Relaxed surfaces of HfBa2O4 (I4/mmm)

Miller indices refer to the conventional cell with roughly a = 4.2 Å, c = 13.4 Å. A slab's termination, or an adsorbate's site, needn't be the most stable one. Unless it was free, the lattice is the bulk crystal's, which may come from another functional.

A (001) slab (8 Ba, 4 Hf and 16 O atoms), relaxed in r2SCAN:
28
Lattice="4.1662 4.1662 0 -4.1662 4.1662 0 0 0 26.7494" pbc="T T F"
O -4.076 4.161 7.931
O -0.107 4.152 7.932
Ba -2.097 2.124 8.023
Ba -2.101 6.192 8.024
O 2.096 4.151 9.934
O 0.084 2.074 10.002
O -2.07 4.169 10.042
Hf -0.01 4.16 9.989
Hf 4.15 4.157 9.987
O 0.107 6.241 9.991
Ba 2.077 2.084 12.019
Ba 2.078 6.237 12.01
O 4.111 4.148 12.116
O 0.03 4.17 12.116
O 2.035 2.059 14.65
O -2.071 2.112 14.653
Ba -0.01 0.011 14.756
Ba -0.015 4.169 14.755
O -0.011 6.281 16.732
Hf -2.091 2.096 16.778
O -0.013 2.078 16.822
Hf 2.069 2.092 16.779
O -2.07 4.179 16.802
O 2.05 4.178 16.75
Ba 0.007 4.215 18.741
Ba -0.02 8.293 18.746
O 1.982 6.235 18.837
O -2.01 6.303 18.835

A (001) slab (8 Ba, 4 Hf and 16 O atoms), relaxed in r2SCAN:
28
Lattice="4.1662 4.1662 0 -4.1662 4.1662 0 0 0 26.7494" pbc="T T F"
O -0.143 4.145 6.681
O -4.016 4.181 6.681
Ba -2.081 2.152 6.771
Ba -2.099 6.189 6.771
O 2.082 4.165 8.648
Hf -0.001 4.169 8.735
Hf 4.16 4.166 8.736
O 0 6.25 8.719
O -0.001 2.083 8.755
O -2.084 4.167 8.829
Ba 2.08 2.095 10.755
Ba 2.079 6.239 10.755
O 4.097 4.146 10.86
O 0.069 4.185 10.86
O -2.02 2.108 13.389
O 2.013 2.063 13.389
Ba -0.002 0.012 13.495
Ba -0.003 4.157 13.496
O -0.003 6.254 15.423
Hf -2.083 2.087 15.514
Hf 2.078 2.083 15.514
O -2.084 4.168 15.532
O 2.079 4.168 15.492
O -0.003 2.083 15.598
Ba 0.008 4.232 17.479
Ba -0.011 8.271 17.479
O 1.937 6.232 17.568
O -1.943 6.273 17.569

A (001) slab with H2O added as an adsorbate (8 Ba, 2 H, 4 Hf and 17 O atoms), relaxed in r2SCAN with the first 10 atoms held:
31
Lattice="4.1662 4.1662 0 -4.1662 4.1662 0 0 0 26.7494" pbc="T T F"
O -0.143 4.145 6.681
O -4.016 4.181 6.681
Ba -2.081 2.152 6.771
Ba -2.099 6.189 6.771
O 2.082 4.165 8.648
Hf -0.001 4.169 8.735
Hf 4.16 4.166 8.736
O 0 6.25 8.719
O -0.001 2.083 8.755
O -2.084 4.167 8.829
Ba 2.079 6.236 10.738
Ba 2.081 2.096 10.77
O 4.097 4.142 10.861
O 0.071 4.194 10.862
O -1.964 2.101 13.389
O 1.956 2.065 13.395
Ba 0.003 0.036 13.514
Ba 0.005 4.135 13.513
O 0.013 6.255 15.324
Hf 2.062 6.254 15.421
O 2.085 4.185 15.537
O -2.076 4.152 15.568
Hf -2.066 6.251 15.554
O -0.022 2.083 15.662
O -1.816 6.265 17.538
Ba -0.026 4.154 17.612
Ba 4.14 4.18 17.611
O 1.734 6.242 17.606
H -1.789 2.081 18.383
O -0.527 2.086 19.3
H -0.68 2.084 20.247

A (001) slab with H2O added as an adsorbate (8 Ba, 2 H, 4 Hf and 17 O atoms), relaxed in r2SCAN with the first 10 atoms held:
31
Lattice="4.1662 4.1662 0 -4.1662 4.1662 0 0 0 26.7494" pbc="T T F"
O -0.143 4.145 6.681
O -4.016 4.181 6.681
Ba -2.081 2.152 6.771
Ba -2.099 6.189 6.771
O 2.082 4.165 8.648
Hf -0.001 4.169 8.735
Hf 4.16 4.166 8.736
O 0 6.25 8.719
O -0.001 2.083 8.755
O -2.084 4.167 8.829
Ba 2.081 2.097 10.757
Ba 2.081 6.237 10.757
O 4.096 4.146 10.862
O 0.068 4.185 10.862
O -2.054 2.101 13.396
O 2.048 2.065 13.396
Ba -0.002 4.172 13.506
Ba -0.003 8.326 13.507
Hf -2.063 2.083 15.51
Hf 2.059 2.081 15.508
O -2.084 4.166 15.526
O 2.078 4.165 15.499
O -0.003 6.25 15.476
O -0.003 2.08 15.551
Ba -0.001 4.318 17.52
Ba -0.003 8.172 17.524
O 2.015 6.241 17.587
O -2.023 6.258 17.589
H -0.837 2.079 18.678
H 0.837 2.083 18.675
O 0 2.081 19.242

A (001) slab with H2O added as an adsorbate (8 Ba, 2 H, 4 Hf and 17 O atoms), relaxed in r2SCAN with the first 10 atoms held:
31
Lattice="4.1662 4.1662 0 -4.1662 4.1662 0 0 0 26.7494" pbc="T T F"
O -0.143 4.145 6.681
O -4.016 4.181 6.681
Ba -2.081 2.152 6.771
Ba -2.099 6.189 6.771
O 2.082 4.165 8.648
Hf -0.001 4.169 8.735
Hf 4.16 4.166 8.736
O 0 6.25 8.719
O -0.001 2.083 8.755
O -2.084 4.167 8.829
Ba 2.083 2.099 10.734
Ba 2.079 6.236 10.768
O 4.112 4.15 10.859
O 0.053 4.179 10.859
O 2.065 2.216 13.389
O 2.093 6.111 13.392
Ba 0.035 4.171 13.512
Ba 4.127 4.171 13.51
O -2.075 4.178 15.303
Hf -2.09 6.222 15.418
O 0.008 2.066 15.533
O -0.022 6.264 15.507
Hf -2.09 2.098 15.55
O 2.059 4.141 15.7
O -2.107 2.376 17.53
Ba 0.014 4.121 17.613
O -2.077 5.879 17.601
Ba -0.023 8.296 17.604
H 2.086 2.341 18.386
O 2.077 3.627 19.292
H 2.084 3.553 20.248
